Relaxed structures from a DFT study of Tl on B's site at the coherent twin boundary on (111) in BAs (F-43m); a rotation twin

They can include metastable forms, forms that only their symmetry keeps from distorting, and reference structures, such as a clean host or a free molecule. Many lattices were held, and may come from another functional. Learned potentials proposed many of the starting structures, and made any amorphous part.

A periodic cell with the fault and a point defect at one site (144 As, 143 B and 1 Tl atoms), relaxed in r2SCAN:
288
Lattice="10.1538 -5.8623 0 0 11.7246 0 0 0 33.2042" pbc="T T T"
As 5.064 -2.924 2.017
As 8.46 -2.932 2.031
As 0.001 -0.001 2.042
As 3.387 0.002 2.031
As 6.77 0 2.036
As 1.696 2.93 2.031
As 5.092 2.939 2.017
As 8.464 2.928 2.031
As 0.001 5.846 2.017
As 3.385 5.862 2.036
As 6.769 5.865 2.031
As 1.691 8.79 2.031
B 6.748 -3.896 2.692
B 1.695 -0.978 2.73
B 5.075 -0.974 2.724
B 8.462 -0.982 2.724
B 0.001 1.955 2.73
B 3.408 1.967 2.692
B 6.774 1.955 2.724
B 1.694 4.881 2.724
B 5.081 4.888 2.724
B 8.461 4.884 2.73
B 0.001 7.791 2.692
B 3.382 7.817 2.724
As 6.736 -3.889 4.746
As 3.419 1.973 4.746
As 0.001 7.777 4.746
As 1.698 -0.98 4.804
As 5.074 -0.972 4.798
As 8.459 -0.983 4.798
As 0.001 1.959 4.804
As 6.776 1.954 4.798
As 1.696 4.879 4.798
As 5.081 4.891 4.798
As 8.458 4.882 4.804
As 3.378 7.816 4.798
B 8.411 -4.856 5.429
B 1.745 1.006 5.428
B 0.001 9.711 5.429
B 3.387 -1.955 5.497
B 6.761 -1.948 5.489
B 5.088 0.982 5.489
B 8.462 0.965 5.489
B 0.001 3.909 5.496
B 3.395 3.914 5.489
B 6.769 3.907 5.497
B 1.694 6.828 5.489
B 5.068 6.844 5.489
As 8.167 -4.715 7.453
As 1.987 1.147 7.453
As 0 9.43 7.453
As 3.376 -1.949 7.572
As 6.729 -1.91 7.573
As 8.444 0.919 7.573
As 5.136 0.991 7.573
As 0 3.898 7.572
As 6.778 3.913 7.572
As 3.426 3.952 7.573
As 1.71 6.782 7.573
As 5.018 6.853 7.573
B 5.063 -2.923 8.269
B 8.402 -2.862 8.265
Tl 0 0 8.302
B 3.474 0.017 8.264
B 6.769 0 8.272
B 8.431 2.845 8.264
B 5.091 2.939 8.269
B 1.752 3 8.264
B 0 5.847 8.269
B 3.385 5.863 8.272
B 6.679 5.879 8.265
B 1.722 8.708 8.265
As 5.073 -2.929 10.368
As 8.454 -2.932 10.371
As 3.386 0.008 10.371
As 6.769 0.001 10.372
As 1.699 2.93 10.371
As 5.079 2.933 10.368
As 8.466 2.926 10.371
As -0.001 5.859 10.368
As 3.384 5.863 10.372
As 6.766 5.87 10.371
As 1.687 8.788 10.371
As -0.001 0 10.752
B 3.382 -1.952 11.062
B 6.766 -1.954 11.073
B 5.077 0.98 11.073
B 8.463 0.975 11.073
B -0.001 3.906 11.062
B 3.387 3.908 11.073
B 6.77 3.91 11.062
B 1.69 6.837 11.073
B 5.075 6.843 11.073
B 8.42 -4.862 11.154
B 1.732 1 11.154
B -0.001 9.724 11.154
As 3.382 -1.952 13.139
As 6.763 -1.952 13.147
As 5.08 0.982 13.147
As 8.462 0.972 13.147
As -0.001 3.907 13.138
As 3.389 3.91 13.147
As 6.77 3.91 13.139
As 1.689 6.835 13.147
As 5.072 6.844 13.147
As 8.424 -4.864 13.201
As 1.727 0.998 13.201
As 10.153 3.867 13.202
B 10.153 -3.902 13.848
B 1.696 -0.979 13.848
B 5.073 -0.973 13.833
B 8.459 -0.98 13.833
B 6.772 1.955 13.833
B 1.693 4.882 13.833
B 5.078 4.889 13.833
B 8.455 4.883 13.848
B 3.379 7.818 13.833
B 6.744 -3.894 13.871
B 10.153 1.927 13.871
B 3.407 1.969 13.871
As 6.755 -3.9 15.929
As 10.152 -3.904 15.916
As 1.694 -0.978 15.916
As 5.074 -0.975 15.907
As 8.46 -0.978 15.907
As 10.153 1.94 15.929
As 3.397 1.963 15.929
As 6.77 1.956 15.907
As 1.691 4.884 15.907
As 5.077 4.887 15.907
As 8.457 4.884 15.916
As 3.381 7.818 15.907
B 10.152 -5.862 16.599
B 5.067 -2.925 16.609
B 8.457 -2.929 16.603
B 3.386 0.003 16.603
B 6.768 0.001 16.595
B 10.152 -0.009 16.608
B 1.694 2.933 16.603
B 5.084 2.937 16.609
B 8.46 2.928 16.603
B 3.383 5.863 16.595
B 6.765 5.865 16.603
B 1.691 8.791 16.603
As 10.153 -5.862 18.669
As 5.071 -2.927 18.674
As 8.46 -2.929 18.672
As 3.385 0.001 18.672
As 6.768 0.001 18.667
As 10.153 -0.005 18.674
As 1.692 2.933 18.672
As 5.081 2.935 18.674
As 8.46 2.931 18.672
As 3.384 5.863 18.667
As 6.767 5.863 18.672
As 1.692 8.793 18.672
B 8.46 -4.884 19.358
B 3.381 -1.952 19.363
B 6.766 -1.952 19.358
B 10.153 -1.956 19.363
B 1.691 0.978 19.358
B 5.077 0.979 19.358
B 8.46 0.976 19.358
B 3.385 3.91 19.358
B 6.77 3.91 19.363
B 10.153 3.908 19.358
B 1.691 6.838 19.358
B 5.074 6.841 19.358
As 8.461 -4.885 21.427
As 3.383 -1.953 21.43
As 6.768 -1.953 21.427
As 1.691 0.978 21.428
As 5.077 0.978 21.427
As 8.46 0.977 21.427
As -0.001 3.908 21.43
As 3.384 3.91 21.427
As 6.77 3.91 21.43
As 1.692 6.839 21.427
As 5.075 6.84 21.427
As -0.001 9.772 21.427
B 6.768 -3.907 22.115
B 10.153 -3.908 22.117
B 1.691 -0.976 22.117
B 5.076 -0.976 22.116
B 8.46 -0.977 22.116
B 3.384 1.955 22.115
B 6.769 1.955 22.116
B 1.692 4.886 22.116
B 5.076 4.886 22.116
B 8.461 4.886 22.117
B -0.001 7.817 22.115
B 3.383 7.817 22.116
As 6.769 -3.908 24.182
As 1.691 -0.976 24.184
As 5.077 -0.976 24.183
As 8.461 -0.977 24.183
As 0 1.954 24.184
As 3.384 1.955 24.183
As 6.769 1.955 24.183
As 1.692 4.886 24.183
As 5.077 4.886 24.183
As 8.462 4.886 24.184
As 0 7.817 24.182
As 3.384 7.817 24.183
B 5.076 -2.931 24.872
B 8.461 -2.931 24.873
B -0.001 0 24.873
B 3.384 0.001 24.873
B 6.769 0 24.873
B 1.692 2.932 24.873
B 5.076 2.932 24.872
B 8.461 2.932 24.873
B -0.001 5.863 24.872
B 3.384 5.863 24.873
B 6.769 5.863 24.873
B 1.692 8.794 24.872
As 5.077 -2.931 26.963
As 8.462 -2.931 26.963
As 0 0 26.961
As 3.385 0 26.963
As 6.769 0 26.962
As 1.692 2.931 26.963
As 5.076 2.931 26.963
As 8.462 2.931 26.963
As 0 5.863 26.963
As 3.385 5.862 26.962
As 6.769 5.862 26.963
As 1.692 8.794 26.963
B 6.77 -3.908 27.657
B 1.692 -0.976 27.655
B 5.077 -0.977 27.656
B 8.462 -0.977 27.656
B 0 1.953 27.655
B 3.385 1.954 27.657
B 6.769 1.954 27.656
B 1.693 4.886 27.656
B 5.077 4.885 27.656
B 8.462 4.886 27.655
B 0 7.817 27.657
B 3.385 7.816 27.656
As 6.77 -3.909 29.723
As 1.692 -0.977 29.72
As 5.077 -0.977 29.721
As 8.462 -0.977 29.721
As 0 1.953 29.72
As 3.385 1.954 29.723
As 6.77 1.954 29.721
As 1.693 4.885 29.721
As 5.077 4.885 29.721
As 8.463 4.886 29.72
As 0 7.816 29.723
As 3.385 7.816 29.721
B 8.463 -4.886 30.41
B 3.383 -1.953 30.405
B 6.77 -1.954 30.41
B 1.692 0.977 30.41
B 5.078 0.977 30.41
B 8.462 0.977 30.41
B 0.001 3.906 30.405
B 3.385 3.908 30.41
B 6.772 3.909 30.405
B 1.693 6.839 30.41
B 5.077 6.839 30.41
B 0.001 9.771 30.41
As 8.463 -4.886 32.48
As 3.382 -1.953 32.471
As 6.769 -1.954 32.479
As 1.692 0.976 32.48
As 5.079 0.977 32.479
As 8.462 0.975 32.479
As 0.001 3.904 32.471
As 3.387 3.908 32.479
As 6.773 3.91 32.471
As 1.693 6.838 32.479
As 5.076 6.84 32.479
As 0.001 9.771 32.48
B 5.07 -2.927 33.158
B 8.463 -2.931 33.166
B 0.001 0 33.173
B 3.385 -0.001 33.166
B 6.77 0 33.169
B 1.693 2.931 33.166
B 5.086 2.935 33.158
B 8.462 2.931 33.166
B 0.001 5.853 33.158
B 3.386 5.862 33.169
B 6.77 5.861 33.166
B 1.694 8.794 33.166

A periodic cell with the fault and a point defect at one site (144 As, 143 B and 1 Tl atoms), relaxed in r2SCAN:
288
Lattice="10.1538 -5.8623 0 0 11.7246 0 0 0 33.2042" pbc="T T T"
As 5.074 -2.93 2.033
As 8.46 -2.93 2.038
As 0 0 2.04
As 3.384 0 2.04
As 6.768 0.002 2.033
As 10.153 -0.001 2.033
As 1.692 2.931 2.04
As 5.077 2.932 2.038
As 8.463 2.932 2.034
As 3.385 5.861 2.033
As 6.77 5.864 2.033
As 1.692 8.793 2.038
B 6.765 -3.905 2.721
B 1.692 -0.976 2.73
B 5.077 -0.977 2.724
B 8.457 -0.975 2.721
B 0 1.954 2.73
B 3.384 1.954 2.73
B 6.772 1.957 2.721
B 1.692 4.886 2.724
B 5.08 4.888 2.721
B 8.46 4.885 2.724
B 0 7.813 2.721
B 3.384 7.813 2.721
As 6.763 -3.904 4.787
As 10.152 -3.907 4.802
As 5.078 -0.978 4.793
As 8.454 -0.973 4.787
As 3.385 1.955 4.802
As 6.775 1.959 4.787
As 1.692 4.887 4.793
As 5.083 4.889 4.787
As 8.459 4.885 4.793
As 0 7.809 4.788
As 3.384 7.809 4.787
As 1.692 10.746 4.802
B 6.768 -1.953 5.488
B 10.143 -1.945 5.471
B 1.692 0.977 5.505
B 5.09 0.982 5.471
B 8.461 0.978 5.482
B 3.395 3.917 5.471
B 6.77 3.909 5.488
B 10.151 3.895 5.471
B 1.692 6.838 5.488
B 5.077 6.84 5.482
B 8.448 6.844 5.471
B 3.387 9.757 5.471
As 10.139 -1.935 7.531
As 5.1 0.98 7.531
As 3.398 3.927 7.531
As 10.144 3.887 7.531
As 8.438 6.842 7.531
As 3.393 9.749 7.531
As 6.771 -1.955 7.563
As 1.692 0.977 7.586
As 8.461 0.977 7.554
As 6.766 3.907 7.563
As 1.692 6.842 7.563
As 5.076 6.84 7.554
B 8.466 -2.933 8.248
B 3.434 -0.028 8.188
B 5.072 2.929 8.248
B 1.692 2.989 8.188
B 10.104 5.834 8.188
B 1.692 8.799 8.248
B 6.781 -0.001 8.258
B 10.149 0.012 8.258
B 8.454 2.922 8.258
B 3.389 5.874 8.258
B 6.757 5.862 8.258
B 5.084 8.784 8.258
As 3.686 -0.174 10.227
As 1.692 3.28 10.227
As 9.852 5.688 10.227
As 8.469 -2.935 10.347
As 5.069 2.927 10.347
As 1.692 8.803 10.347
As 6.829 -0.007 10.364
As 10.13 0.056 10.364
As 8.424 2.884 10.364
As 3.408 5.918 10.364
As 6.709 5.855 10.364
As 5.113 8.746 10.364
B 6.781 -1.961 11.055
B 10.119 -1.874 11.051
Tl 1.692 0.977 11.082
B 5.163 0.967 11.051
B 8.461 0.977 11.071
B 10.1 3.838 11.052
B 6.756 3.901 11.055
B 3.418 3.989 11.051
B 5.076 6.84 11.071
B 8.374 6.829 11.051
B 1.692 6.854 11.055
B 3.437 9.701 11.051
As 3.391 -1.953 13.136
As 6.776 -1.958 13.132
As 5.079 0.971 13.136
As 8.461 0.977 13.142
As 0.004 3.913 13.136
As 3.38 3.913 13.136
As 6.762 3.904 13.132
As 10.147 3.909 13.136
As 1.692 6.847 13.132
As 5.077 6.839 13.143
As 8.459 6.833 13.136
As 1.692 0.977 13.521
B 6.771 -3.909 13.833
B 5.083 -0.981 13.829
B 8.463 -0.978 13.833
B 6.767 1.953 13.833
B 1.692 4.893 13.829
B 5.074 4.884 13.833
B 8.455 4.882 13.829
B 0 7.819 13.833
B 3.384 7.819 13.833
B 10.111 -3.884 13.913
B 3.427 1.979 13.913
B 1.692 10.698 13.913
As 6.767 -3.906 15.911
As 5.079 -0.978 15.905
As 8.458 -0.977 15.911
As 6.771 1.957 15.911
As 1.692 4.887 15.905
As 5.08 4.886 15.911
As 8.459 4.884 15.906
As 0.001 7.813 15.911
As 3.383 7.813 15.911
As 10.116 -3.887 15.964
As 3.422 1.976 15.964
As 1.692 10.704 15.964
B 8.437 -2.917 16.637
B 3.39 -0.004 16.61
B 6.768 0.002 16.599
B 10.152 -0.002 16.598
B 1.692 2.938 16.61
B 5.1 2.945 16.637
B 8.463 2.93 16.599
B 3.386 5.86 16.599
B 6.769 5.864 16.599
B 10.147 5.859 16.61
B 1.692 8.766 16.637
B 5.074 8.793 16.599
As 5.076 -2.931 18.672
As 8.448 -2.924 18.694
As 3.388 -0.002 18.679
As 6.768 0.001 18.672
As 1.692 2.935 18.679
As 5.09 2.939 18.694
As 8.463 2.931 18.672
As -0.001 5.861 18.672
As 3.385 5.861 18.672
As 6.77 5.863 18.672
As 10.15 5.86 18.679
As 1.692 8.778 18.694
B 8.458 -4.884 19.367
B 10.151 -1.952 19.367
B 6.76 -1.95 19.374
B 1.692 0.977 19.362
B 5.08 0.978 19.367
B 8.461 0.977 19.361
B 3.387 3.91 19.367
B 6.777 3.913 19.374
B 1.692 6.83 19.373
B 5.076 6.839 19.361
B -0.001 9.767 19.367
B 3.384 9.767 19.367
As 8.46 -4.886 21.436
As 3.385 -1.955 21.436
As 6.764 -1.952 21.439
As 1.692 0.977 21.432
As 5.078 0.977 21.436
As 8.461 0.977 21.431
As -0.001 3.909 21.436
As 3.385 3.909 21.436
As 6.774 3.911 21.439
As 1.692 6.834 21.439
As 5.077 6.839 21.432
As -0.001 9.769 21.436
B 6.767 -3.908 22.122
B 1.692 -0.978 22.121
B 5.074 -0.976 22.127
B 8.46 -0.977 22.122
B -0.001 1.954 22.121
B 3.384 1.954 22.121
B 6.77 1.955 22.122
B 1.692 4.883 22.127
B 5.078 4.886 22.122
B 8.463 4.886 22.127
B -0.001 7.815 22.122
B 3.384 7.814 22.122
As 6.769 -3.908 24.19
As 1.692 -0.977 24.189
As 5.076 -0.976 24.192
As 8.461 -0.977 24.19
As 0 1.954 24.189
As 3.384 1.954 24.189
As 6.769 1.954 24.19
As 1.692 4.884 24.192
As 5.077 4.886 24.19
As 8.462 4.886 24.192
As -0.001 7.816 24.19
As 3.385 7.816 24.19
B 5.076 -2.931 24.88
B 8.461 -2.931 24.878
B 0 0 24.88
B 3.384 0 24.88
B 6.769 0 24.88
B 1.692 2.93 24.88
B 5.076 2.931 24.878
B 8.461 2.931 24.88
B -0.001 5.862 24.88
B 3.384 5.862 24.88
B 6.769 5.862 24.88
B 1.692 8.793 24.878
As 5.077 -2.932 26.97
As 8.461 -2.932 26.969
As 0 0 26.97
As 3.384 0 26.97
As 6.769 0 26.97
As 1.692 2.931 26.97
As 5.076 2.931 26.969
As 8.461 2.931 26.97
As -0.001 5.862 26.97
As 3.384 5.862 26.97
As 6.769 5.862 26.97
As 1.692 8.793 26.969
B 6.769 -3.908 27.663
B 1.692 -0.977 27.663
B 5.077 -0.977 27.663
B 8.461 -0.977 27.663
B 0 1.954 27.663
B 3.384 1.954 27.663
B 6.769 1.954 27.663
B 1.692 4.885 27.663
B 5.076 4.885 27.663
B 8.461 4.885 27.663
B 0 7.817 27.663
B 3.384 7.817 27.663
As 6.769 -3.908 29.728
As 1.692 -0.977 29.728
As 5.076 -0.977 29.728
As 8.461 -0.977 29.728
As 0 1.954 29.728
As 3.384 1.954 29.728
As 6.768 1.954 29.728
As 1.692 4.885 29.728
As 5.076 4.885 29.728
As 8.461 4.885 29.728
As -0.001 7.817 29.728
As 3.384 7.817 29.728
B 8.462 -4.885 30.416
B 3.384 -1.954 30.416
B 6.769 -1.954 30.416
B 1.692 0.977 30.416
B 5.076 0.977 30.416
B 8.461 0.977 30.415
B 0 3.908 30.416
B 3.384 3.908 30.416
B 6.768 3.908 30.416
B 1.692 6.84 30.416
B 5.076 6.839 30.415
B 0 9.771 30.416
As 8.462 -4.885 32.484
As 3.384 -1.953 32.484
As 6.769 -1.954 32.484
As 1.692 0.977 32.486
As 5.076 0.978 32.484
As 8.461 0.977 32.483
As 0 3.908 32.484
As 3.384 3.908 32.484
As 6.769 3.908 32.484
As 1.692 6.84 32.484
As 5.076 6.84 32.483
As 0 9.771 32.484
B 5.076 -2.93 33.17
B 8.462 -2.931 33.173
B 0 0 33.174
B 3.384 0.001 33.174
B 6.768 0.001 33.17
B 1.692 2.931 33.174
B 5.076 2.931 33.173
B 8.462 2.932 33.17
B 0 5.862 33.17
B 3.384 5.862 33.17
B 6.77 5.863 33.17
B 1.692 8.794 33.173

A periodic cell with the fault and a point defect at one site (144 As, 143 B and 1 Tl atoms), relaxed in r2SCAN:
288
Lattice="10.1538 -5.8623 0 0 11.7246 0 0 0 33.2042" pbc="T T T"
As 8.426 -2.911 1.978
As 3.39 -0.004 2.039
As 6.767 0.005 2.035
As 10.151 -0.006 2.035
As 1.693 2.937 2.039
As 8.468 2.93 2.035
As 5.113 2.951 1.978
As 3.389 5.856 2.035
As 6.773 5.867 2.035
As 10.149 5.858 2.039
As 1.693 8.752 1.978
As 5.071 8.792 2.035
B 6.761 -3.904 2.726
B 10.099 -3.877 2.659
B 5.08 -0.979 2.732
B 8.453 -0.972 2.726
B 3.44 1.985 2.659
B 6.779 1.959 2.726
B 1.693 4.887 2.732
B 5.087 4.89 2.726
B 8.46 4.883 2.732
B 0 7.805 2.726
B 3.385 7.805 2.726
B 1.693 10.683 2.659
As 9.853 -3.736 4.683
As 3.686 2.126 4.683
As 1.693 10.399 4.683
As 5.072 -0.975 4.808
As 8.423 -0.935 4.813
As 10.136 1.897 4.813
As 6.827 1.965 4.813
As 1.693 4.877 4.808
As 5.116 4.927 4.813
As 8.468 4.887 4.809
As 3.403 7.76 4.813
As 6.713 7.827 4.813
B 6.758 -1.949 5.508
B 10.1 -1.886 5.502
Tl 1.693 0.976 5.492
B 5.165 0.988 5.502
B 8.462 0.976 5.508
B 10.121 3.825 5.502
B 6.782 3.914 5.508
B 3.44 3.977 5.502
B 1.693 6.824 5.508
B 5.078 6.838 5.508
B 8.375 6.85 5.502
B 3.419 9.688 5.502
As 8.462 -4.88 7.589
As 6.763 -1.952 7.586
As 10.148 -1.959 7.589
As 5.078 0.982 7.589
As 8.462 0.975 7.584
As 3.391 3.904 7.589
As 6.776 3.91 7.586
As 1.693 6.83 7.586
As 5.077 6.838 7.584
As 0.006 9.765 7.589
As 3.379 9.765 7.589
As 1.693 0.975 7.93
B 8.456 -2.929 8.286
B 6.768 0.002 8.282
B 10.152 -0.005 8.282
B 5.084 2.933 8.286
B 8.466 2.929 8.282
B 3.388 5.858 8.282
B 6.771 5.865 8.282
B 1.693 8.785 8.285
B 5.073 8.791 8.282
B 3.42 -0.022 8.362
B 1.693 2.97 8.362
B 10.12 5.841 8.362
As 8.463 -2.934 10.385
As 3.416 -0.02 10.437
As 6.773 -0.002 10.381
As 10.153 0.002 10.381
As 5.076 2.929 10.385
As 8.46 2.927 10.381
As 1.693 2.966 10.437
As 10.123 5.843 10.437
As 3.387 5.864 10.381
As 6.766 5.86 10.381
As 1.693 8.794 10.385
As 5.08 8.789 10.381
B 6.771 -1.956 11.077
B 10.144 -1.943 11.1
B 1.693 0.975 11.09
B 5.093 0.978 11.1
B 8.462 0.975 11.077
B 3.395 3.919 11.1
B 6.768 3.906 11.077
B 10.149 3.891 11.1
B 1.693 6.839 11.077
B 5.077 6.838 11.077
B 8.446 6.841 11.1
B 3.391 9.753 11.1
As 6.768 -1.955 13.147
As 8.462 0.976 13.148
As 6.771 3.908 13.147
As 1.693 6.837 13.147
As 5.077 6.838 13.148
As 10.147 -1.95 13.16
As 1.693 0.976 13.155
As 5.086 0.98 13.16
As 3.392 3.912 13.16
As 8.453 6.842 13.16
As -0.001 9.76 13.16
As 3.386 9.76 13.16
B 6.764 -3.906 13.843
B 10.151 -3.908 13.841
B 5.078 -0.979 13.84
B 8.457 -0.975 13.843
B 3.387 1.955 13.84
B 6.774 1.956 13.843
B 1.692 4.885 13.84
B 5.082 4.887 13.843
B 8.461 4.884 13.84
B 0 7.809 13.843
B 3.385 7.809 13.843
B 1.692 10.743 13.84
As 6.766 -3.907 15.911
As 10.153 -3.908 15.909
As 5.077 -0.978 15.909
As 8.459 -0.976 15.911
As 3.386 1.954 15.909
As 6.772 1.955 15.911
As 1.692 4.885 15.909
As 5.08 4.886 15.911
As 8.461 4.885 15.909
As 0 7.813 15.911
As 3.384 7.813 15.911
As 1.692 10.746 15.909
B 8.46 -2.931 16.597
B 0 -0.001 16.596
B 3.384 -0.001 16.596
B 6.768 0.001 16.599
B 1.692 2.931 16.596
B 5.078 2.931 16.597
B 8.463 2.931 16.599
B -0.001 5.86 16.599
B 3.385 5.86 16.599
B 6.77 5.863 16.599
B 1.692 8.791 16.597
B 5.075 8.793 16.599
As 5.076 -2.931 18.666
As 8.461 -2.931 18.666
As 0 0 18.665
As 3.385 0 18.665
As 6.768 0.001 18.667
As 1.692 2.932 18.665
As 5.077 2.932 18.666
As 8.462 2.932 18.666
As 0 5.862 18.666
As 3.385 5.862 18.666
As 6.769 5.863 18.666
As 1.692 8.793 18.666
B 8.461 -4.885 19.354
B 3.384 -1.954 19.354
B 6.768 -1.954 19.354
B 1.692 0.977 19.353
B 5.076 0.977 19.354
B 8.461 0.977 19.354
B -0.001 3.908 19.354
B 3.384 3.908 19.354
B 6.769 3.909 19.354
B 1.692 6.839 19.354
B 5.076 6.839 19.354
B 0 9.771 19.354
As 8.461 -4.884 21.422
As 3.384 -1.953 21.422
As 6.768 -1.953 21.422
As 1.692 0.978 21.421
As 5.076 0.978 21.422
As 8.461 0.978 21.422
As -0.001 3.909 21.422
As 3.384 3.909 21.422
As 6.769 3.909 21.422
As 1.692 6.84 21.422
As 5.076 6.84 21.422
As 0 9.771 21.422
B 6.768 -3.907 22.11
B 1.691 -0.976 22.109
B 5.076 -0.976 22.11
B 8.461 -0.977 22.11
B -0.001 1.955 22.109
B 3.384 1.955 22.109
B 6.768 1.955 22.11
B 1.691 4.886 22.11
B 5.076 4.886 22.11
B 8.461 4.886 22.11
B -0.001 7.817 22.11
B 3.384 7.817 22.11
As 6.768 -3.907 24.177
As 1.691 -0.976 24.176
As 5.076 -0.976 24.177
As 8.461 -0.976 24.177
As -0.001 1.955 24.176
As 3.384 1.955 24.176
As 6.768 1.955 24.177
As 1.692 4.886 24.177
As 5.076 4.886 24.177
As 8.461 4.886 24.177
As -0.001 7.817 24.177
As 3.384 7.817 24.177
B 5.076 -2.93 24.865
B 8.461 -2.93 24.867
B 0 0.001 24.865
B 3.383 0.001 24.865
B 6.768 0.001 24.866
B 10.153 0.001 24.865
B 1.691 2.931 24.865
B 5.076 2.932 24.867
B 8.461 2.932 24.866
B 3.384 5.863 24.866
B 6.768 5.863 24.866
B 1.691 8.795 24.867
As 5.076 -2.93 26.955
As 8.461 -2.93 26.957
As 0 0.002 26.954
As 3.382 0.002 26.954
As 6.768 0.001 26.955
As 10.153 0.001 26.955
As 1.691 2.931 26.954
As 5.076 2.932 26.957
As 8.461 2.932 26.955
As 3.384 5.863 26.955
As 6.769 5.864 26.955
As 1.691 8.795 26.957
B 6.768 -3.907 27.65
B 5.074 -0.975 27.645
B 8.461 -0.975 27.65
B 6.769 1.955 27.65
B 10.153 1.955 27.65
B 1.692 4.884 27.645
B 5.076 4.887 27.65
B 8.463 4.888 27.645
B 3.384 7.817 27.65
B 1.692 -0.975 27.65
B 0 1.955 27.65
B 3.383 1.955 27.65
As 6.767 -3.907 29.715
As 1.692 -0.976 29.717
As 5.073 -0.974 29.707
As 8.459 -0.976 29.715
As 0 1.954 29.717
As 3.384 1.954 29.717
As 6.77 1.956 29.715
As 1.692 4.882 29.707
As 5.078 4.887 29.715
As 8.465 4.888 29.707
As 0 7.815 29.715
As 3.384 7.815 29.715
B 8.461 -4.885 30.402
B 3.385 -1.953 30.402
B 6.76 -1.949 30.393
B 1.692 0.978 30.41
B 5.077 0.977 30.402
B 8.461 0.978 30.406
B 0 3.909 30.402
B 3.384 3.909 30.402
B 6.777 3.914 30.393
B 1.692 6.83 30.393
B 5.077 6.84 30.406
B -0.001 9.772 30.402
As 8.46 -4.883 32.471
As 10.151 -1.954 32.471
As 6.754 -1.946 32.456
As 1.692 0.977 32.483
As 5.079 0.98 32.471
As 8.462 0.977 32.477
As 3.388 3.908 32.471
As 6.784 3.917 32.456
As 1.692 6.822 32.456
As 5.077 6.839 32.477
As 0.001 9.768 32.471
As 3.383 9.768 32.471
B 8.438 -2.918 33.129
B 5.101 2.945 33.129
B 1.693 8.766 33.129
B 5.073 -2.93 33.164
B 3.386 -0.001 33.169
B 6.767 0.003 33.164
B 1.692 2.933 33.169
B 8.466 2.932 33.164
B -0.001 5.859 33.164
B 3.386 5.859 33.164
B 6.772 5.865 33.164
B 10.153 5.861 33.169
